Relaxed structures: amorphous SiO2/HfO2 with an oxide layer of 75% Al and 25% Ra

Each slab has the added oxide between SiO2 below and HfO2 above. Learned potentials melted, quenched and relaxed it. DFT then relaxed only its middle, for up to 12 steps.

A slab (Al6Hf24O107Ra2Si24), relaxed in r2SCAN:
163
Lattice="10.5 0 0 0 10.5 0 0 0 29" pbc="T T F"
O 3.771 7.743 5.359
O 9.585 5.311 5.462
O 9.933 0.17 5.637
O 9.465 2.635 5.585
O 1.26 6.575 5.636
O 5.697 9.625 5.639
O 1.648 9.165 5.737
O 7.476 1.032 6
O 9.752 8.157 6.015
O 6.062 6.858 6.13
Si 2.315 7.725 6.055
Si 5.131 8.196 6.146
Si 10.224 6.617 6.2
O 4.958 1.707 6.336
Si 9.016 1.282 6.353
Si 9.757 3.975 6.39
Si 0.182 9.459 6.353
Si 6.038 0.501 6.462
O 5.662 4.224 6.704
O 0.708 3.971 7.107
Si 4.71 3.021 7.274
O 3.136 3.356 7.302
Si 5.891 5.716 7.304
O 8.655 4.036 7.579
O 2.402 7.455 7.665
O 4.741 8.423 7.716
O 9.818 6.382 7.772
O 0.458 9.829 7.928
O 6.136 0.165 8.022
O 9.345 1.273 7.974
Si 1.774 3.389 8.173
O 4.539 5.926 8.195
O 7.151 5.95 8.293
Si 8.667 5.42 8.413
Si 3.788 7.325 8.472
O 1.317 1.88 8.604
Si 0.189 0.711 8.762
O 5.104 2.772 8.818
Si 5.66 10.137 9.459
O 1.646 4.193 9.576
O 4.129 0.043 9.863
O 8.909 5.509 9.973
O 3.802 7.74 9.982
O 6.109 8.819 10.2
Si 5.586 2.535 10.311
O 0.106 0.432 10.359
O 6.458 1.015 10.395
O 6.546 3.634 10.895
O 1.255 8.692 11.034
Si 1.484 4.671 11.139
O 4.294 2.232 11.237
Al 2.565 7.638 11.177
O 2.357 5.975 11.253
Si 3.902 0.655 11.38
O 5.496 5.916 11.434
Si 9.145 5.85 11.524
Al 5.37 7.672 11.461
Si 0.96 10.168 11.53
O 0.03 5.08 11.759
O 2.4 0.419 11.86
O 7.921 9.878 11.899
Si 6.722 0.444 12.03
O 9.125 7.445 11.954
Si 6.414 4.794 12.081
O 1.993 3.554 12.203
O 5.131 0.033 12.317
O 7.955 5.206 12.379
O 3.785 7.895 12.429
Si 8.042 8.444 12.666
O 6.573 7.903 12.756
O 7.226 1.57 12.982
O 0.177 10.144 12.953
O 6.018 3.994 13.456
Al 3.482 6.763 13.723
Si 2.092 3.888 13.796
O 2.131 5.559 13.953
Al 7.168 2.819 14.145
O 8.691 8.919 14.213
Si 10.343 9.381 14.343
O 3.408 3.208 14.442
O 4.874 5.997 14.369
O 0.88 3.263 14.633
O 8.6 3.525 14.747
O 0.636 8.046 14.654
O 3.276 7.712 15.225
Hf 4.807 4.225 15.433
O 6.147 2.568 15.554
O 6.373 8.199 15.6
O 10.457 10.43 15.58
Hf 1.488 6.605 15.83
Al 4.979 7.247 15.803
Al 7.691 9.184 15.842
Hf 10.031 3.638 15.979
O 7.749 0.413 16.144
O 10.298 5.534 16.224
O 2.942 5.224 16.447
Ra 2.899 0.721 16.492
O 5.419 5.702 16.723
Hf 9.623 0.663 17.273
O 8.446 2.662 17.348
O 8.52 8.695 17.336
Hf 6.485 1.574 17.356
O 0.595 2.245 17.371
O 4.656 2.801 17.412
O 4.542 7.895 17.57
O 1.671 7.33 17.672
Ra 7.758 6.132 17.782
O 5.364 0.068 17.969
Hf 3.671 6.108 18.155
O 0.026 9.961 18.559
O 8.119 0.601 18.78
O 2.843 9.858 18.879
O 9.845 4.294 19.009
O 2.628 4.569 19.039
Hf 4.69 9.046 19.127
Hf 1.154 3.266 19.236
O 5.17 5.227 19.168
Hf 1.368 8.548 19.228
Hf 4.5 3.409 19.313
Hf 8.495 9.119 19.318
Hf 8.529 2.845 19.369
O 6.452 2.516 19.494
O 6.68 8.183 19.576
O 2.884 2.178 19.798
O 3.155 7.439 19.814
O 9.945 7.722 19.798
O 10.155 1.902 19.891
O 1.274 3.47 21.435
O 4.779 3.469 21.429
O 8.278 3.47 21.432
O 1.279 8.72 21.445
O 4.78 8.721 21.445
O 8.282 8.723 21.447
O 1.278 0.943 21.633
O 4.778 0.941 21.632
O 8.278 0.942 21.64
O 1.28 6.194 21.633
O 4.78 6.195 21.628
O 8.279 6.197 21.634
Hf 3.028 2.059 21.916
Hf 6.528 2.057 21.917
Hf 10.027 2.06 21.921
Hf 3.03 7.312 21.926
Hf 6.529 7.312 21.925
Hf 10.03 7.313 21.927
Hf 1.278 4.723 23.019
Hf 4.778 4.722 23.014
Hf 8.277 4.721 23.017
Hf 1.278 9.977 23.028
Hf 4.778 9.976 23.029
Hf 8.278 9.974 23.032
O 3.028 0.626 23.45
O 3.029 3.43 23.385
O 6.527 3.428 23.386
O 10.025 3.43 23.392
O 3.03 5.87 23.447
O 6.526 5.869 23.447
O 10.028 5.87 23.447
O 3.028 8.682 23.399
O 6.53 8.68 23.401
O 10.031 8.682 23.403
O 6.525 0.623 23.453
O 10.029 0.625 23.454

A slab (Al6Hf24O107Ra2Si24), relaxed in r2SCAN:
163
Lattice="10.5 0 0 0 10.5 0 0 0 29" pbc="T T F"
O 0.125 0.099 5.292
O 0.422 7.996 5.35
O 2.744 9.601 5.499
O 8.546 9.056 5.596
O 8.246 1.367 5.717
Si 1.164 9.407 5.758
O 7.656 3.997 5.901
O 8.871 6.288 5.859
Si 9.131 0.048 5.999
Si 9.46 7.758 6.08
O 4.395 0.877 6.449
O 6.388 6.367 6.436
O 4.925 8.612 6.514
Si 7.702 5.45 6.635
Si 7.792 2.586 6.706
Si 3.871 9.848 6.684
O 3.899 6.18 7.156
Si 5.206 7.167 7.197
O 3.931 3.467 7.26
O 6.352 2.299 7.36
O 1.158 9.436 7.37
Si 4.771 2.083 7.492
O 9.299 10.493 7.628
O 9.624 7.905 7.715
O 8.867 2.793 7.918
Si 3.706 4.853 8.092
O 7.91 5.144 8.241
Si 10.282 9.322 8.176
O 3.472 9.816 8.272
O 2.251 5.004 8.791
O 5.641 7.363 8.762
O 4.45 1.598 9.005
Si 8.786 3.986 9.028
O 4.761 4.968 9.328
O 10.172 4.713 9.401
Si 3.878 0.215 9.57
O 10.473 9.331 9.741
Si 1.18 4.742 9.942
Si 5.189 6.383 10.022
O 8.228 3.24 10.326
O 5.05 9.98 10.387
O 1.439 3.249 10.538
O 7.705 9.32 10.493
O 2.666 0.729 10.555
O 1.398 6.032 10.921
O 3.928 6.938 10.97
Al 9.345 8.98 10.998
O 6.377 5.925 11.054
Si 6.478 10.045 11.174
Si 2.212 2.08 11.348
O 6.886 1.119 11.393
Si 7.836 2.378 11.631
O 9.35 7.328 11.588
O 3.58 2.877 11.867
Si 2.587 6.586 11.867
O 9.91 10.008 12.305
O 7.002 3.488 12.436
Si 6.661 5.054 12.388
O 1.171 1.604 12.509
O 9.127 2.048 12.562
O 6.111 9.291 12.566
O 2.853 5.31 12.84
Si 10.244 0.894 12.963
Si 3.811 4.031 12.979
Si 9.308 6.587 12.966
O 2.11 7.757 12.989
O 5.228 4.885 13.197
O 7.874 5.783 13.197
O 0.095 5.718 13.472
Al 2.681 9.292 14.111
Si 5.779 9.278 14.134
O 2.99 0.52 14.24
O 9.552 7.679 14.228
O 3.45 3.297 14.348
Al 0.921 7.132 14.422
O 4.275 8.661 14.422
O 10.234 0.798 14.597
O 6.057 0.236 14.704
O 6.68 8.132 14.857
Si 3.155 1.867 15.103
O 1.245 8.911 15.115
Ra 9.954 3.643 15.201
Al 8.286 7.833 15.432
O 1.758 6.209 15.715
Ra 4.979 6.206 15.663
Al 10.409 10.026 15.826
O 1.836 2.2 16.001
Al 5.948 1.197 16.105
O 8.091 6.2 16.111
O 4.347 1.908 16.208
O 8.807 9.301 16.256
O 7.17 2.424 16.367
O 0.58 10.49 17.449
O 6.012 0.175 17.575
O 1.039 4.177 17.664
Hf 2.023 5.985 17.669
O 3.57 4.331 17.84
O 0.929 7.717 17.809
Hf 2.426 2.567 17.881
O 8.981 4.126 17.881
O 3.486 7.629 17.861
Hf 7.862 5.946 18.039
O 3.199 0.583 18.1
O 6.292 7.313 18.084
O 8.57 0.75 18.168
O 8.807 7.721 18.211
Hf 2.168 9.324 18.217
Hf 7.62 2.619 18.253
Hf 7.638 9.434 18.25
O 6.448 4.53 18.416
Hf 4.879 0.554 19.325
O 0.931 2.255 19.258
Hf 10.198 0.618 19.387
O 6.039 2.242 19.424
Hf 4.817 4.059 19.45
Hf 10.359 4.116 19.407
Hf 4.856 7.733 19.412
O 0.984 5.886 19.528
Hf 10.298 7.63 19.508
O 6.143 9.403 19.685
O 3.599 2.443 19.817
O 0.948 9.427 19.778
O 8.992 2.478 19.941
O 8.942 5.825 19.896
O 4.059 5.91 19.935
O 3.602 9.331 19.865
O 8.911 9.45 19.928
O 4.866 0.642 21.558
O 10.119 0.643 21.57
O 4.867 4.149 21.563
O 10.118 4.146 21.571
O 4.866 7.642 21.56
O 10.119 7.64 21.57
O 2.34 0.642 21.756
O 7.591 0.643 21.76
O 2.337 4.146 21.751
O 7.592 4.144 21.761
O 2.336 7.639 21.757
O 7.59 7.644 21.763
Hf 3.456 2.395 22.038
Hf 3.457 5.893 22.043
Hf 3.454 9.391 22.04
Hf 8.709 2.393 22.051
Hf 8.709 5.895 22.054
Hf 8.707 9.394 22.052
Hf 6.117 0.642 23.145
Hf 6.12 4.144 23.148
Hf 6.116 7.643 23.149
Hf 0.874 0.641 23.151
Hf 0.875 4.142 23.152
Hf 0.872 7.641 23.155
O 4.824 2.394 23.512
O 10.078 2.393 23.525
O 4.822 5.902 23.521
O 10.076 5.899 23.531
O 4.823 9.394 23.513
O 10.079 9.395 23.524
O 2.021 2.395 23.567
O 7.265 2.393 23.572
O 2.021 5.888 23.575
O 7.264 5.892 23.576
O 2.022 9.39 23.573
O 7.265 9.394 23.576

A slab (Al6Hf24O107Ra2Si24), relaxed in r2SCAN:
163
Lattice="10.5 0 0 0 10.5 0 0 0 29" pbc="T T F"
O 7.008 1.477 5.317
O 7.602 4.289 5.35
O 7.91 9.407 5.402
O 3.692 1.853 5.517
O 3.615 4.779 5.618
O 8.846 6.849 5.575
O 2.352 7.379 5.693
O 5.194 10.15 5.721
O 0.074 8.82 5.925
O 2.514 9.981 6.019
Si 6.789 10.482 5.961
Si 7.038 2.917 6.087
Si 9.007 8.393 6.128
Si 7.943 5.652 6.222
Si 3.836 0.393 6.271
Si 3.943 3.288 6.272
Si 2.973 6.073 6.44
Si 1.629 8.667 6.413
O 6.534 6.389 6.535
O 5.534 3.272 6.627
O 1.665 5.462 7.191
O 8.116 2.613 7.253
O 4.109 6.675 7.446
O 2.869 3.189 7.501
O 8.678 5.124 7.586
O 6.96 10.434 7.582
O 8.649 8.45 7.726
O 0.127 3.354 7.805
O 3.984 0.674 7.876
Si 5.672 6.67 7.866
Si 1.584 4.051 7.969
O 1.655 8.47 8.04
Si 9.042 3.619 8.101
Si 7.398 9.168 8.502
O 6.181 8.06 8.561
O 5.913 5.393 8.834
O 3.974 8.949 9.201
Si 3.588 0.033 9.283
O 8.648 3.473 9.627
O 1.916 4.274 9.561
Si 1.367 8.963 9.564
O 1.979 10.476 9.614
O 7.675 9.881 9.908
O 10.385 8.826 10.126
Si 5.468 5.383 10.389
O 4.224 6.453 10.411
Si 3.909 7.997 10.497
O 4.372 0.634 10.558
O 2.243 8.041 10.75
O 4.831 3.965 10.845
O 0.223 3.121 11.11
Si 9.104 3.113 11.146
Si 1.458 4.135 11.101
O 8.88 6.923 11.094
Si 7.878 0.123 11.354
O 8.541 1.592 11.37
O 6.586 5.856 11.385
Si 9.64 8.283 11.512
O 4.757 8.71 11.643
O 1.278 5.56 11.769
Si 4.909 10.315 11.879
O 8.568 4.326 12.048
O 6.451 0.177 12.102
Si 8.044 5.896 12.136
O 8.771 9.52 12.128
O 2.589 3.402 12.187
Si 4.271 3.686 12.332
Al 1.614 7.138 12.351
O 0.217 8.053 12.671
O 4.977 2.422 13.01
O 3.995 0.092 13.171
O 4.419 4.933 13.314
O 8.034 6.528 13.555
O 0.224 2.47 13.72
O 2.709 7.3 13.661
Al 1.756 3.066 13.967
Si 4.358 1.384 14.12
O 2.969 2.016 14.64
Hf 3.46 5.886 14.72
O 7.988 2.029 14.875
Al 9.723 1.864 15.022
O 1.847 4.605 14.958
Ra 8.695 8.454 15.117
O 5.302 0.861 15.28
O 10.139 0.232 15.464
Al 0.454 4.794 16.137
O 4.494 6.634 16.128
Ra 1.982 10.154 16.089
O 10.167 3.206 16.224
O 10.282 6.411 16.223
Hf 6.738 1.893 16.311
O 5.63 3.443 16.634
O 8.174 1.822 17.832
O 3.029 1.664 17.922
O 0.845 4.724 17.872
O 8.303 8.004 17.875
O 2.957 8.227 17.925
O 3.599 4.883 18.137
Hf 4.44 6.885 18.125
O 5.643 1.095 18.152
O 8.724 4.863 18.16
Hf 9.863 6.709 18.208
O 0.3 8.651 18.221
O 0.304 1.171 18.298
Hf 4.492 3.024 18.251
Hf 9.93 3.071 18.316
O 5.55 8.634 18.268
Al 4.975 10.14 18.965
Al 10.211 10.143 18.95
O 6.162 6.386 19.24
O 6.151 3.256 19.506
Hf 7.238 8.28 19.51
Hf 1.99 1.425 19.634
Hf 7.259 1.413 19.612
Hf 2.101 4.876 19.559
Hf 7.418 4.868 19.648
Hf 1.939 8.332 19.624
O 0.869 6.57 19.656
O 0.895 3.175 19.802
O 3.527 10.197 19.943
O 8.736 10.183 19.868
O 3.416 6.695 20.021
O 8.686 3.046 20.068
O 3.43 3.107 20.08
O 8.636 6.666 20.075
O 1.026 10.13 20.127
O 6.309 10.136 20.099
O 2.328 1.397 21.712
O 7.578 1.38 21.712
O 2.329 4.891 21.706
O 7.578 4.881 21.706
O 2.328 8.399 21.709
O 7.578 8.383 21.71
O 4.857 1.388 21.905
O 10.107 1.39 21.908
O 4.857 4.888 21.901
O 10.107 4.888 21.907
O 4.857 8.391 21.904
O 10.105 8.393 21.909
Hf 3.742 3.139 22.191
Hf 8.993 3.137 22.193
Hf 3.745 6.64 22.187
Hf 8.995 6.637 22.192
Hf 3.741 10.14 22.194
Hf 8.991 10.14 22.196
Hf 1.078 1.393 23.299
Hf 6.327 1.383 23.296
Hf 1.083 4.89 23.294
Hf 6.33 4.883 23.291
Hf 1.08 8.393 23.296
Hf 6.328 8.383 23.294
O 2.376 3.146 23.667
O 5.181 3.136 23.719
O 7.622 3.132 23.664
O 10.432 3.142 23.724
O 2.378 6.643 23.66
O 5.184 6.637 23.715
O 7.627 6.627 23.665
O 10.438 6.642 23.719
O 2.373 10.144 23.669
O 5.18 10.136 23.722
O 7.622 10.128 23.67
O 10.43 10.145 23.725

A slab (Al6Hf24O107Ra2Si24), relaxed in r2SCAN:
163
Lattice="10.5 0 0 0 10.5 0 0 0 29" pbc="T T F"
O 0.666 5.363 5.34
O 9.705 2.914 5.422
O 2.442 7.147 5.709
O 10.183 0.298 5.849
O 4.953 0.424 5.78
O 7.594 1.298 5.86
O 0.193 8.203 5.946
O 2.316 9.972 5.947
Si 9.18 1.547 6.198
Si 10.303 4.247 6.155
O 4.221 5.457 6.188
Si 0.956 6.766 6.163
O 5.508 2.968 6.316
O 4.506 8.368 6.408
Si 0.749 9.684 6.412
Si 6.073 1.426 6.462
O 6.653 5.391 6.453
Si 3.874 9.891 6.483
O 9.153 5.271 6.614
Si 3.725 6.947 6.645
Si 5.353 4.503 6.833
O 0.578 3.699 7.477
Si 7.882 5.614 7.459
O 9.308 1.839 7.797
O 0.909 6.389 7.762
O 6.154 0.969 8.028
O 0.769 9.697 8.045
O 3.804 10.355 8.047
O 7.91 7.113 8.109
O 3.369 6.848 8.242
O 5.13 4.514 8.454
Si 10.492 2.656 8.572
O 7.689 4.542 8.68
Si 2.011 6.292 8.948
Si 4.909 0.551 8.997
O 1.204 1.643 8.95
Si 0.882 0.101 9.386
Si 6.308 4.774 9.533
O 2.069 4.838 9.707
Si 7.637 7.293 9.693
O 9.819 0 9.849
O 4.486 1.889 9.817
O 9.823 3.22 9.919
O 7.3 8.812 9.93
O 6.415 6.293 10.098
O 1.649 7.337 10.136
O 5.145 10.023 10.196
O 1.841 10.277 10.64
O 8.925 6.991 10.651
O 6.054 3.803 10.768
Si 6.462 9.671 11.017
Si 9.076 0.205 11.233
O 7.484 0.459 11.183
Si 4.835 2.719 11.161
Si 2.201 4.423 11.302
Si 9.895 3.069 11.534
O 3.467 3.477 11.547
Si 1.88 7.258 11.746
O 0.854 3.704 11.895
O 9.773 1.47 11.988
Si 9.384 7.658 12.039
O 2.491 5.807 12.104
O 9.301 9.306 12.094
O 8.62 3.725 12.239
Si 2.288 10.08 12.235
O 2.745 8.491 12.281
O 6.143 8.88 12.341
O 5.649 2.183 12.441
O 0.395 7.299 12.418
O 3.49 0.521 12.712
Al 7.048 3.263 12.841
O 1.034 10.268 13.219
O 8.568 7.093 13.329
O 6.331 4.788 13.582
Al 6.318 9.134 14.041
Al 7.18 6.212 14.221
O 7.905 9.882 14.217
Al 4.095 0.959 14.304
Hf 9.887 10.109 14.322
O 7.157 2.635 14.57
O 5.528 0.029 14.781
O 6.049 7.494 14.751
O 4.366 2.644 14.961
Al 5.76 3.686 14.953
Al 9.657 6.922 14.956
O 0.527 5.926 15.182
O 10.152 8.528 15.438
O 2.83 0.703 15.543
O 9.396 1.043 15.536
O 8.341 5.921 15.466
O 3.082 6.585 15.618
Hf 7.348 0.794 15.774
O 2.111 4.104 15.953
Si 1.823 5.68 16.102
O 5.795 4.814 16.27
Ra 9.478 3.729 16.446
Hf 4.859 6.774 16.378
Hf 2.851 2.368 16.514
O 7.334 9.748 16.944
O 7.188 2.105 17.361
O 1.067 2.032 17.486
O 1.408 6.006 17.671
O 4.528 8.147 17.691
O 4.3 2.478 17.939
O 4.246 5.588 18.031
O 7.374 7.218 18.025
Ra 0.835 9.044 18.015
Hf 5.771 4.172 18.315
O 7.747 4.312 18.547
Hf 7.532 9.165 18.807
O 8.969 0.262 18.952
Hf 7.843 1.849 19.278
O 6.249 0.302 19.357
Hf 0.982 1.999 19.412
Hf 4.522 7.068 19.401
O 2.564 0.66 19.454
Hf 4.529 1.228 19.51
O 9.941 5.526 19.49
Hf 7.988 6.164 19.523
Hf 1.293 5.65 19.664
O 2.091 3.614 19.807
O 5.953 5.572 19.817
O 2.493 7.428 19.82
O 9.129 8.151 19.808
O 9.619 2.731 19.883
O 5.894 2.793 19.92
O 6.011 8.299 20.006
O 0.756 6.921 21.542
O 7.75 6.922 21.546
O 0.748 1.671 21.56
O 4.251 1.668 21.555
O 7.749 1.672 21.555
O 4.251 6.92 21.553
O 0.756 4.196 21.744
O 4.253 4.196 21.745
O 7.754 4.199 21.743
O 7.752 9.45 21.746
O 0.754 9.451 21.739
O 4.255 9.447 21.752
Hf 2.504 3.08 22.039
Hf 6.004 3.082 22.034
Hf 9.502 3.084 22.04
Hf 2.503 8.333 22.031
Hf 6.004 8.334 22.036
Hf 9.503 8.337 22.025
Hf 0.752 0.416 23.14
Hf 4.254 0.419 23.141
Hf 7.753 0.421 23.139
Hf 0.756 5.673 23.128
Hf 4.255 5.667 23.136
Hf 7.755 5.672 23.131
O 2.503 1.713 23.515
O 6.001 1.713 23.51
O 9.497 1.716 23.517
O 2.498 6.965 23.506
O 6.007 6.962 23.508
O 9.505 6.967 23.496
O 2.506 4.522 23.561
O 6.005 4.521 23.559
O 9.505 4.527 23.558
O 2.5 9.77 23.559
O 6.006 9.771 23.567
O 9.505 9.773 23.556

A slab (Al6Hf24O107Ra2Si24), relaxed in r2SCAN:
163
Lattice="10.5 0 0 0 10.5 0 0 0 29" pbc="T T F"
O 6.724 8.22 5.144
O 9.567 7.525 5.166
O 1.742 6.793 5.621
O 4.538 7.1 5.665
Si 8.147 7.855 5.934
Si 0.199 6.823 6.144
Si 5.357 8.448 6.083
O 7.968 3.675 6.314
O 10.166 5.298 6.393
Si 3.17 6.574 6.394
O 4.016 9.436 6.425
O 6.979 1.038 6.606
O 5.403 3.307 6.594
O 3.407 5.007 6.645
O 8.493 9.266 6.716
O 7.877 6.436 6.778
Si 6.842 2.643 6.942
Si 8.683 5.002 7
O 6.141 8.973 7.44
Si 7.304 10.127 7.427
O 0.11 7.643 7.546
Si 4.506 4.257 7.561
O 3.148 7.397 7.798
Si 3.329 9.028 7.873
O 1.824 9.548 8.123
O 5.345 5.358 8.474
O 6.963 2.756 8.552
O 3.683 3.305 8.572
O 8.854 4.557 8.573
Si 0.592 8.653 8.71
O 7.638 0.006 8.954
O 9.391 1.949 9.199
O 4.172 9.455 9.189
O 10.077 9.801 9.193
Si 8.332 3.197 9.303
Si 9.032 0.398 9.663
Si 5.452 5.777 10.043
O 0.809 7.712 10.028
Si 3.461 3.575 10.188
O 4.627 7.135 10.288
Si 4.887 8.712 10.431
O 6.948 5.973 10.621
O 6.472 9.015 10.587
O 2.067 4.287 10.681
O 4.669 4.55 10.754
O 7.998 3.374 10.854
O 3.629 2.241 11.017
O 6.237 1.141 11.083
O 8.621 0.095 11.224
Si 0.254 7.44 11.533
Si 7.025 10.298 11.454
O 9.148 7.167 11.584
O 4.203 9.251 11.796
Al 5.033 2 11.949
Si 7.707 6.477 12.012
Si 1.555 4.62 12.193
O 1.055 6.18 12.216
Si 7.696 3.576 12.398
O 0.665 8.777 12.383
O 0.341 3.707 12.713
O 8.137 5.068 12.796
O 6.09 3.282 12.852
O 6.742 7.187 13.028
O 6.539 9.926 12.992
Si 4.904 9.964 13.065
O 4.475 0.982 13.253
O 2.799 4.425 13.305
O 10.489 0.748 13.41
O 8.379 2.543 13.415
Al 10.143 2.424 13.636
Si 0.169 9.676 13.624
O 9.445 8.885 14.295
O 4.236 9.156 14.332
Al 6.133 3.011 14.639
O 1.805 2.438 14.698
Si 2.96 3.571 14.699
O 1.47 9.803 14.747
O 4.401 2.816 14.989
Ra 5.532 6.785 15.201
Si 2.989 9.567 15.279
O 9.856 2.645 15.46
O 6.559 1.523 15.554
O 6.694 4.195 15.796
Ra 10.26 5.511 15.899
Al 8.786 9.157 15.879
Al 8.354 1.74 16.043
O 2.858 4.58 15.955
O 3.269 0.499 16.067
Hf 0.939 1.356 16.115
O 9.433 0.325 16.175
Al 4.839 1.458 16.359
O 3.01 8.45 16.422
O 7.113 8.892 16.434
O 9.782 8.146 16.916
O 1.62 2.592 17.534
O 8.027 2.377 17.631
O 4.773 2.727 17.639
O 5.043 0.255 17.822
O 8.202 5.311 17.841
O 1.258 0.133 17.865
Hf 6.692 3.984 17.855
Hf 3.038 4.189 18.004
O 4.942 5.309 17.961
O 1.441 5.413 17.988
Hf 3.143 9.502 18.18
Hf 6.567 9.345 18.327
Hf 10.292 9.238 18.5
O 8.417 10.194 18.491
O 4.635 8.283 18.713
O 1.744 8.313 18.942
O 6.945 7.645 19.283
Hf 8.38 1.484 19.525
Hf 1.31 1.618 19.51
O 10.078 2.51 19.51
Hf 4.874 1.599 19.553
O 6.595 2.672 19.599
O 3.098 2.796 19.631
Hf 8.444 6.264 19.57
Hf 1.216 6.479 19.612
Hf 5.077 6.515 19.567
O 9.916 7.665 19.622
O 3.182 0.181 19.907
O 3.179 5.615 19.936
O 6.458 0.119 20.032
O 6.64 5.252 20.043
O 10.316 0.081 20.096
O 10.148 5.248 20.113
O 1.387 1.28 21.697
O 4.899 1.281 21.694
O 8.392 1.287 21.695
O 1.395 6.529 21.689
O 4.89 6.532 21.692
O 8.391 6.535 21.689
O 1.393 4 21.886
O 4.892 4.002 21.882
O 8.392 4.007 21.89
O 1.39 9.252 21.887
O 4.891 9.254 21.891
O 8.391 9.257 21.886
Hf 3.142 5.118 22.173
Hf 6.641 5.121 22.172
Hf 10.143 5.119 22.172
Hf 3.141 10.366 22.177
Hf 6.641 10.373 22.179
Hf 10.141 10.372 22.178
Hf 1.391 2.533 23.28
Hf 4.893 2.535 23.276
Hf 8.391 2.534 23.281
Hf 1.39 7.78 23.275
Hf 4.89 7.781 23.278
Hf 8.39 7.785 23.274
O 3.143 1.238 23.647
O 3.141 6.486 23.648
O 6.64 6.489 23.646
O 10.143 6.488 23.644
O 6.645 1.24 23.655
O 10.139 1.239 23.655
O 3.142 3.68 23.703
O 6.639 3.683 23.701
O 10.143 3.682 23.704
O 3.138 8.928 23.706
O 6.641 8.93 23.704
O 10.139 8.929 23.703

A slab (Al6Hf24O107Ra2Si24), relaxed in r2SCAN:
163
Lattice="10.5 0 0 0 10.5 0 0 0 29" pbc="T T F"
O 8.241 4.316 5.296
O 5.349 4.508 5.429
O 0.232 5.026 5.415
O 10.277 2.437 5.818
O 2.716 5.594 5.829
O 0.695 7.567 5.886
Si 9.689 3.949 6.002
Si 6.854 4.629 6.111
O 0.072 10.287 6.064
Si 1.188 6.043 6.233
O 2.595 9.152 6.245
O 8.18 1.117 6.258
Si 3.985 4.705 6.354
O 5.634 1.477 6.478
Si 9.772 1.103 6.616
O 3.477 3.138 6.593
O 6.851 6.189 6.621
Si 0.996 9.025 6.553
O 5.046 8.304 7.057
Si 7.044 1.832 7.173
Si 4.295 1.884 7.29
O 6.988 3.467 7.262
Si 3.743 9.258 7.394
O 3.729 0.395 7.607
O 9.613 4.097 7.629
O 4.532 5.652 7.605
Si 5.669 6.847 7.56
O 0.929 5.877 7.844
O 0.747 9.041 8.163
O 9.845 1.242 8.268
O 7.288 1.22 8.669
O 4.702 2.615 8.675
Si 10.188 5.199 8.667
O 3.22 8.6 8.787
O 8.946 6.193 8.952
O 6.398 7.083 8.985
Si 8.696 1.396 9.444
Si 1.779 8.977 9.424
Si 7.608 6.423 9.831
O 0.249 4.483 9.993
Si 4.119 2.855 10.146
O 2.554 3.272 10.147
O 1.925 10.495 10.052
O 8.651 2.787 10.263
O 7.291 4.993 10.505
O 8.814 0.262 10.6
O 1.366 7.935 10.562
O 4.776 4.1 10.944
O 4.475 1.481 10.958
Si 1.207 3.626 10.988
O 7.87 7.487 10.998
O 0.701 2.069 11.293
Si 8.01 3.806 11.341
Si 1.479 0.656 11.445
O 0.365 9.976 11.965
Si 9.249 10.483 12.119
O 6.81 3.097 12.215
Al 0.849 8.146 12.179
Si 5.346 3.837 12.43
O 9.029 4.351 12.441
O 1.274 4.517 12.351
Si 4.214 1.205 12.55
O 9.961 7.026 12.525
Si 8.352 7.593 12.52
O 2.635 0.751 12.56
O 8.542 9.187 12.743
Al 10.336 5.265 13.101
O 9.307 1.126 13.224
O 4.413 2.718 13.203
O 5.144 0.175 13.317
O 5.471 5.134 13.321
O 1.927 7.974 13.519
O 7.439 6.929 13.612
O 0.864 10.13 14.54
Al 6.491 5.771 14.622
Al 9.925 0.48 14.801
O 0.009 5.568 14.813
Si 1.942 9.002 14.819
Ra 7.494 2.528 14.962
Al 5.056 10.042 14.972
O 3.448 9.419 15.142
Ra 2.809 5.703 15.194
O 8.357 10.38 15.321
O 7.885 5.09 15.415
O 6.193 8.722 15.466
Al 9.158 6.164 15.789
O 5.353 5.224 15.9
O 8.866 7.909 15.894
O 5.537 0.915 15.983
O 10.262 1.687 15.959
Si 7.725 9.066 15.96
O 1.389 8.165 16.106
O 6.714 3.028 17.641
O 9.548 6.211 17.609
O 7.371 9.366 17.551
O 4.2 3.047 17.738
O 1.479 3.136 17.773
O 1.544 6.216 17.814
O 6.817 6.548 17.787
O 4.261 6.621 17.824
Hf 0.32 8.032 17.759
Hf 5.432 1.398 17.875
Hf 0.156 1.49 17.852
Hf 5.585 4.816 17.865
O 10.035 9.955 17.874
O 9.421 3.142 17.96
O 4.546 9.929 17.966
Hf 5.653 8.175 18.216
Hf 0.344 4.678 18.38
O 1.882 0.991 18.927
O 1.849 8.415 19.042
O 7.054 1.027 19.153
Hf 8 2.918 19.312
Hf 2.923 2.98 19.274
Hf 2.939 6.459 19.313
Hf 8.135 6.454 19.332
Hf 8.409 9.902 19.271
Hf 3.11 9.976 19.367
O 7.008 4.713 19.484
O 9.583 8.076 19.635
O 9.527 1.234 19.731
O 4.281 4.759 19.666
O 7.015 8.244 19.716
O 4.28 1.311 19.773
O 1.774 4.68 19.79
O 4.293 8.169 19.84
O 9.514 4.832 19.871
O 3.143 2.975 21.438
O 8.392 2.968 21.439
O 3.142 6.47 21.438
O 8.391 6.472 21.438
O 3.141 9.968 21.437
O 8.391 9.971 21.439
O 0.422 2.969 21.634
O 5.67 2.97 21.636
O 0.42 6.465 21.635
O 5.67 6.471 21.633
O 0.418 9.968 21.635
O 5.671 9.971 21.635
Hf 4.559 1.219 21.919
Hf 9.807 1.22 21.921
Hf 4.557 4.721 21.921
Hf 9.807 4.717 21.922
Hf 4.557 8.221 21.92
Hf 9.806 8.217 21.92
Hf 1.895 2.969 23.024
Hf 7.144 2.969 23.025
Hf 1.894 6.467 23.025
Hf 7.143 6.47 23.023
Hf 1.893 9.967 23.022
Hf 7.145 9.97 23.026
O 0.749 1.219 23.448
O 3.191 1.221 23.39
O 5.999 1.219 23.45
O 8.441 1.223 23.396
O 3.19 4.723 23.397
O 5.997 4.721 23.448
O 8.438 4.72 23.393
O 0.75 8.217 23.445
O 3.191 8.219 23.395
O 6 8.222 23.447
O 8.442 8.22 23.397
O 0.748 4.718 23.451
